Crystal record: RaGa2Br6 (R3)

The starting structure is a guess, made by putting other elements into another crystal's structure, with its cell estimated from like compounds, by learned potentials and a fit to DFT's volumes.

How was it computed?
The geometry is from r2SCAN+D3(BJ) (our DFT code, 540 eV cutoff) under symmetry constraints. Single-point runs followed with the hybrid HSE06+D3(BJ) (our DFT code). Values from rVV10 (our DFT code) follow a separate relaxation.

Computing times, on virtual CPUs of a shared AMD EPYC server
Method | k-points | One run
r2SCAN+D3(BJ) (our DFT code) | 4×4×4 | 68 s on 1 CPU
rVV10 (our DFT code) | 4×4×4 | 47 s on 1 CPU
r2SCAN+D3(BJ)+SOC (our DFT code) | 4×4×4 | 68 s on 2 CPUs
mTASK (VASP) | 4×4×4 | not given
HSE06+D3(BJ) (our DFT code) | 2×2×2 | 68 s on 1 CPU
One run is the wall time to compute the 9-atom cell from scratch, at fixed geometry with those k-points, plus any analysis of its bands, orbitals and charges, which differs between methods. Semilocal runs correct the energies, forces and stresses of HSE06+D3(BJ) (our DFT code) for a coarse k-mesh, and a single run's time leaves them out.

Spin-orbit coupling is left out of the properties listed below, though the crystal holds Ra. The formation energy's elemental references include the Br2 molecule. The HSE06+D3(BJ) k-mesh is coarse, which can put its gap about 0.05 eV off.

Where are the atoms?
data_RaGa2Br6
_symmetry_space_group_name_H-M 'R3'
_symmetry_Int_Tables_number 146
_cell_length_a 7.189
_cell_length_b 7.189
_cell_length_c 22.299
_cell_angle_alpha 90
_cell_angle_beta 90
_cell_angle_gamma 120
loop_
_atom_site_label
_atom_site_fract_x
_atom_site_fract_y
_atom_site_fract_z
Ga1 0 0 0.2726
Ga2 0 0 0.3806
Br1 0.0104 0.3751 0.0876
Br2 0.3037 0.3116 0.2317
Ra1 0 0 0.9963

What is known of its stability?
At 0 K, rVV10 finds no imaginary vibration at the zone centre, though the machine-learned potential PET-MAD-S 1.6+D3(BJ) finds a vibration that is very soft or unstable.

What does the calculation predict?
Property | r2SCAN+D3(BJ) | HSE06+D3(BJ) | rVV10
Band gap (eV) | 3.62 | 4.21 | 2.68
Formation energy (eV/atom) | −1.568 | n/a | −1.450
Volume per atom (Å³) | 36.97 | n/a | 36.01
Bulk modulus (GPa) | n/a | n/a | 11

In r2SCAN+D3(BJ) the gap is nearly direct; the valence edge is mainly Br p; the conduction edge is mainly Ga s and Br p.